Relaxed structures from a DFT study of the gas-phase oxidative addition W(CO)5 + HI → WHI(CO)5

They can include metastable forms and fragments. Learned potentials proposed many of the starting structures.

A free molecule (5 C, 1 H, 1 I, 5 O and 1 W atoms, singlet), relaxed in ωB97X-D3(BJ):
13
pbc="F F F"
W -0.069 -0.053 -0.046
C 1.187 1.14 0.941
O 1.91 1.828 1.51
C -1.638 -0.574 1.235
O -2.498 -0.864 1.915
C -1.247 1.122 -1.313
O -1.895 1.744 -2.007
C 0.934 -1.559 1.005
O 1.447 -2.394 1.577
C 1.331 0.165 -1.587
O 2.067 0.276 -2.443
H -0.585 1.349 0.809
I -0.945 -2.179 -1.596

The reactants' complex (5 C, 1 H, 1 I, 5 O and 1 W atoms, singlet), relaxed in ωB97X-D3(BJ):
13
pbc="F F F"
W 0.054 -0.108 -0.013
C -0.482 1.756 -0.7
O -0.779 2.79 -1.088
C -1.866 -0.781 -0.33
O -2.927 -1.16 -0.525
C 0.553 -0.631 -1.862
O 0.841 -0.933 -2.934
C 1.973 0.564 0.318
O 3.043 0.932 0.482
C 0.603 -1.988 0.618
O 0.915 -3.043 0.933
I -0.62 0.572 2.616
H -1.307 2.029 2.484
